Relaxed structures: MgTlO6I

One point defect at a time was put into MgTlO6I: Mg interstitial; Tl interstitial; He interstitial. The perfect cell has 27 atoms. Its lattice was held, and the atoms relaxed.

MgTlO6I (P312), relaxed in PBEsol (VASP):
{"group": "P312", "cell": {"a": 5.201, "c": 4.675}, "sites": [["I", "1d", "1/3", "2/3", 0.5], ["Mg", "1f", "2/3", "1/3", 0.5], ["O", "6l", 0.0212, 0.3736, 0.2745], ["Tl", "1a", 0, 0, 0]]}

A neutral Mg interstitial in MgTlO6I (P312), 27-atom cell, relaxed in r2SCAN (VASP):
28
Lattice="-2.5885 4.4835 4.6852 -2.5885 -4.4835 4.6852 5.1771 0 4.6852" pbc="T T T"
O -0.943 -1.702 3.4
O 1.956 0.062 3.428
O -1.029 1.499 3.526
Mg -2.553 -1.544 4.731
Tl 0.133 0.005 4.731
Tl -2.553 4.323 4.731
O 0.845 -1.747 5.937
O 3.34 0.098 5.936
O 1.094 1.556 6.034
O -1.691 2.715 6.033
O -1.612 -2.861 6.06
O -1.885 -0.071 6.061
Mg 2.624 -1.545 6.729
I 0.036 -3.009 7.073
I -2.58 1.429 7.073
I 2.651 1.429 7.073
Mg 0.036 2.938 7.073
Mg -2.553 -1.545 7.417
O 1.683 -2.861 8.086
O 1.956 -0.071 8.085
O -1.023 1.556 8.113
O 1.763 2.715 8.113
O -0.773 -1.747 8.21
O -3.269 0.098 8.211
Tl -0.061 0.005 9.415
O 1.1 1.499 10.621
O 1.014 -1.702 10.746
O -1.884 0.062 10.718

A neutral Tl interstitial in MgTlO6I (P312), 27-atom cell, relaxed in r2SCAN (VASP):
28
Lattice="-2.5885 4.4835 4.6852 -2.5885 -4.4835 4.6852 5.1771 0 4.6852" pbc="T T T"
O 1.847 0.107 3.309
O -0.941 -1.803 3.498
O -0.701 1.772 3.693
Tl -0.15 -0.108 4.591
Tl 0.033 3.033 5.247
O 3.256 -0.248 5.699
O -1.541 -2.904 5.917
O 0.905 -1.625 5.908
O -1.893 0.151 5.986
O 1.024 1.295 6.021
O -1.962 2.927 6.069
Mg -2.613 -1.492 6.86
I -0.017 -2.963 7.018
I 2.584 1.497 7.031
Mg 2.596 -1.507 7.106
I -2.602 1.491 7.064
O -0.87 -1.587 7.994
O 1.486 -2.793 8.117
O -3.315 0.041 8.108
O -1.037 1.555 8.115
O 1.669 2.774 8.073
O 2.027 0.019 8.174
Mg -0.052 3.019 9.01
Tl 2.478 -4.351 9.301
Tl 0.228 -0.028 9.257
O 0.819 -1.58 10.597
O -1.637 0.273 10.64
O 0.968 1.542 10.717

A neutral Tl interstitial in MgTlO6I (P312), 27-atom cell, relaxed in PBEsol (VASP):
28
Lattice="-2.6004 4.504 4.675 -2.6004 -4.504 4.675 5.2008 0 4.675" pbc="T T T"
O 1.843 0.09 3.337
O -0.934 -1.803 3.511
O -0.751 1.742 3.603
Tl -0.124 -0.106 4.586
Tl 0.029 3.029 5.164
O 3.277 -0.199 5.744
O -1.553 -2.936 5.876
O 0.932 -1.632 5.898
O -1.892 0.156 5.944
O 0.962 1.306 6.025
O -1.945 2.969 6.049
Mg -2.619 -1.499 6.797
I -0.015 -3.001 7.003
I -2.599 1.508 7.042
I 2.584 1.514 7.018
Mg 2.607 -1.508 7.13
O -0.896 -1.599 7.983
O 1.5 -2.811 8.128
O -3.335 0.026 8.078
O -1.026 1.557 8.111
O 1.683 2.835 8.082
O 2.038 0.03 8.19
Mg -0.04 3.026 9.034
Tl 0.215 -0.025 9.24
Tl 2.49 -4.38 9.278
O 0.832 -1.601 10.545
O -1.632 0.229 10.614
O 0.968 1.582 10.678

A neutral He interstitial in MgTlO6I (P312), 27-atom cell, relaxed in r2SCAN (VASP):
{"group": "R3", "cell": {"a": 8.967, "c": 14.056}, "sites": [["He", "3a", 0, 0, 0.683], ["I", "9b", 0, 0.3315, 0.1829], ["Mg", "3a", 0, 0, 0.183], ["Mg", "3a", 0, 0, 0.5133], ["Mg", "3a", 0, 0, 0.8525], ["O", "9b", 0.0891, 0.2213, 0.1074], ["O", "9b", 0.0906, 0.2257, 0.441], ["O", "9b", 0.0965, 0.227, 0.7782], ["O", "9b", 0.1983, 0.441, 0.5916], ["O", "9b", 0.2011, 0.4454, 0.9252], ["O", "9b", 0.2028, 0.4397, 0.2543], ["Tl", "9b", 0, 0.6644, 0.6829]]}

A neutral He interstitial in MgTlO6I (P312), 27-atom cell, relaxed in PBEsol (VASP):
{"group": "R3", "cell": {"a": 9.008, "c": 14.025}, "sites": [["He", "3a", 0, 0, 0.6829], ["I", "9b", 0.0019, 0.3352, 0.8496], ["Mg", "3a", 0, 0, 0.1829], ["Mg", "3a", 0, 0, 0.5132], ["Mg", "3a", 0, 0, 0.8527], ["O", "9b", 0.0889, 0.2203, 0.1065], ["O", "9b", 0.0906, 0.2248, 0.4402], ["O", "9b", 0.0968, 0.2263, 0.7777], ["O", "9b", 0.1991, 0.4418, 0.5923], ["O", "9b", 0.2019, 0.4463, 0.926], ["O", "9b", 0.2039, 0.4403, 0.2548], ["Tl", "9b", 0.0025, 0.6691, 0.0163]]}
